Relaxed structures: Cu2CdIn2Se5

Films of Cu2CdIn2Se5 with (010) faces were cut to different thicknesses. Each has the bulk's composition, and bare surfaces. Indices refer to the conventional cell of the ordered crystal (Cm). The in-plane lattice was held at the bulk's, and all atoms relaxed.

The (010) surface of Cu2CdIn2Se5 (Cm), 4.1 Å film, relaxed in r2SCAN:
20
Lattice="20.8484 -0.0022 0 -0.0063 5.8563 0 0 0 15.0668" pbc="T T F"
Se 0.015 4.406 5.917
Se 16.739 4.402 6.121
Se 4.461 4.178 6.377
Se 12.399 4.134 6.491
Se 8.48 4.128 6.618
In 18.882 3.214 6.982
Cd 2.061 3.291 7.026
In 14.699 3.269 7.191
Cu 6.415 3.229 7.37
Cu 10.48 3.159 7.504
Cu 0.058 0.232 7.562
Cu 16.843 0.3 7.696
In 4.278 0.342 7.876
Cd 12.488 0.362 8.041
In 8.461 0.287 8.085
Se 18.907 1.199 8.449
Se 1.978 1.207 8.575
Se 14.888 1.249 8.69
Se 6.318 1.475 8.945
Se 10.442 1.477 9.15

The (010) surface of Cu2CdIn2Se5 (Cm), 4.1 Å film, relaxed in PBEsol:
20
Lattice="20.6908 0 0 -0.0057 5.8114 0 0 0 15.0668" pbc="T T F"
Se 0.033 4.376 5.893
Se 16.617 4.38 6.088
Se 4.447 4.146 6.382
Se 12.273 4.112 6.505
Se 8.411 4.077 6.637
In 18.747 3.187 6.964
Cd 2.059 3.273 7.019
In 14.585 3.26 7.185
Cu 6.357 3.195 7.401
Cu 0.049 0.22 7.538
Cu 10.392 3.126 7.529
Cu 16.706 0.29 7.666
In 4.242 0.355 7.882
Cd 12.407 0.367 8.047
In 8.404 0.281 8.103
Se 18.759 1.172 8.43
Se 1.93 1.207 8.561
Se 14.795 1.241 8.685
Se 6.274 1.474 8.979
Se 10.381 1.47 9.174

The (010) surface of Cu2CdIn2Se5 (Cm), 6.2 Å film, relaxed in r2SCAN:
30
Lattice="20.8484 -0.0022 0 -0.0063 5.8563 0 0 0 17.1335" pbc="T T F"
Se 12.398 4.328 6.203
Se 0.089 4.529 6.323
Se 4.435 4.453 6.322
Se 8.465 4.469 6.343
Se 16.742 4.552 6.401
In 14.549 3.133 6.751
Cd 2.315 3.151 6.894
In 18.879 3.203 6.876
Cu 10.416 3.369 7.034
Cu 6.479 3.452 7.038
Se 2.011 1.147 8.567
Se 14.754 1.234 8.567
Se 18.858 1.215 8.567
Se 6.373 1.637 8.567
Se 10.436 1.581 8.567
Cu 0.088 5.369 8.567
Cd 12.258 5.585 8.567
Cu 16.772 5.663 8.567
In 4.426 5.769 8.567
In 8.382 5.754 8.567
Cu 10.416 3.369 10.1
Cu 6.479 3.452 10.095
Cd 2.315 3.151 10.24
In 18.879 3.203 10.257
In 14.549 3.133 10.382
Se 16.742 4.552 10.732
Se 0.089 4.529 10.811
Se 4.435 4.453 10.812
Se 8.465 4.469 10.791
Se 12.398 4.328 10.93

The (010) surface of Cu2CdIn2Se5 (Cm), 6.2 Å film, relaxed in PBEsol:
30
Lattice="20.6908 0 0 -0.0057 5.8114 0 0 0 17.1335" pbc="T T F"
Se 12.29 4.307 6.213
Se 4.407 4.41 6.324
Se 8.405 4.405 6.339
Se 0.104 4.524 6.336
Se 16.621 4.545 6.411
In 14.441 3.127 6.792
Cd 2.289 3.138 6.929
In 18.749 3.185 6.909
Cu 10.351 3.343 7.067
Cu 6.421 3.434 7.06
Se 1.975 1.128 8.567
Se 14.647 1.194 8.567
Se 18.726 1.163 8.567
Se 6.336 1.631 8.567
Se 10.347 1.556 8.567
Cu 0.04 5.355 8.567
Cd 12.178 5.535 8.567
Cu 16.654 5.607 8.567
In 4.391 5.722 8.567
In 8.309 5.673 8.567
Cu 10.351 3.343 10.066
Cu 6.421 3.434 10.074
Cd 2.289 3.138 10.205
In 18.749 3.185 10.225
In 14.441 3.127 10.342
Se 16.621 4.545 10.722
Se 4.407 4.41 10.81
Se 8.405 4.405 10.794
Se 0.104 4.524 10.798
Se 12.29 4.307 10.92

The (010) surface of Cu2CdIn2Se5 (Cm), 8.3 Å film, relaxed in r2SCAN:
40
Lattice="20.8484 -0.0022 0 -0.0063 5.8563 0 0 0 19.2003" pbc="T T F"
Se 0.041 4.604 6.097
Se 4.435 4.351 6.235
Se 8.485 4.275 6.271
Se 12.464 4.307 6.295
Se 16.754 4.622 6.363
Cd 2.152 3.304 6.911
Cu 6.45 3.37 7.018
Cu 10.477 3.334 7.109
In 14.655 3.331 7.095
In 18.921 3.502 7.241
In 4.348 0.006 8.29
Cu 20.799 5.574 8.297
In 8.427 5.751 8.313
Se 2.018 1.229 8.496
Cd 12.393 5.751 8.508
Cu 16.836 5.805 8.494
Se 18.874 1.336 8.604
Se 6.391 1.598 8.613
Se 14.786 1.327 8.708
Se 10.409 1.586 8.733
Se 4.358 4.256 10.492
Se 20.83 4.513 10.468
Se 8.447 4.266 10.596
Se 16.812 4.525 10.587
Cd 1.972 2.824 10.693
Cu 6.415 2.878 10.707
Se 12.439 4.156 10.704
Cu 10.378 2.647 10.903
In 18.855 2.821 10.888
In 14.769 2.933 10.91
In 8.5 0.575 11.959
Cu 0.056 0.407 12.091
In 4.234 0.404 12.105
Cu 16.877 0.441 12.183
Cd 12.58 0.375 12.29
Se 6.333 1.694 12.838
Se 18.912 1.346 12.93
Se 2.043 1.38 12.905
Se 14.862 1.422 12.965
Se 10.468 1.674 13.103

The (010) surface of Cu2CdIn2Se5 (Cm), 8.3 Å film, relaxed in PBEsol:
40
Lattice="20.6908 0 0 -0.0057 5.8114 0 0 0 19.2003" pbc="T T F"
Se 0.056 4.58 6.123
Se 8.413 4.222 6.273
Se 4.399 4.311 6.256
Se 12.349 4.289 6.313
Se 16.628 4.605 6.358
Cd 2.133 3.277 6.96
Cu 6.391 3.354 7.044
Cu 10.393 3.319 7.131
In 14.541 3.319 7.128
In 18.78 3.512 7.308
Cu 20.646 5.544 8.309
In 8.365 5.686 8.326
In 4.309 5.81 8.32
Se 1.979 1.208 8.521
Cd 12.308 5.715 8.518
Cu 16.724 5.737 8.483
Se 18.739 1.299 8.609
Se 6.351 1.603 8.629
Se 14.693 1.288 8.703
Se 10.331 1.587 8.738
Se 4.344 4.194 10.497
Se 20.674 4.493 10.463
Se 8.391 4.205 10.591
Se 16.693 4.509 10.571
Cd 1.965 2.809 10.683
Cu 6.382 2.831 10.717
Se 12.321 4.114 10.679
Cu 10.303 2.638 10.891
In 18.713 2.78 10.874
In 14.657 2.904 10.88
In 8.438 0.606 11.892
Cu 0.051 0.414 12.07
In 4.199 0.414 12.073
Cd 12.481 0.371 12.24
Cu 16.739 0.449 12.156
Se 6.286 1.699 12.842
Se 18.761 1.317 12.927
Se 2.006 1.383 12.887
Se 14.747 1.406 12.944
Se 10.405 1.675 13.077
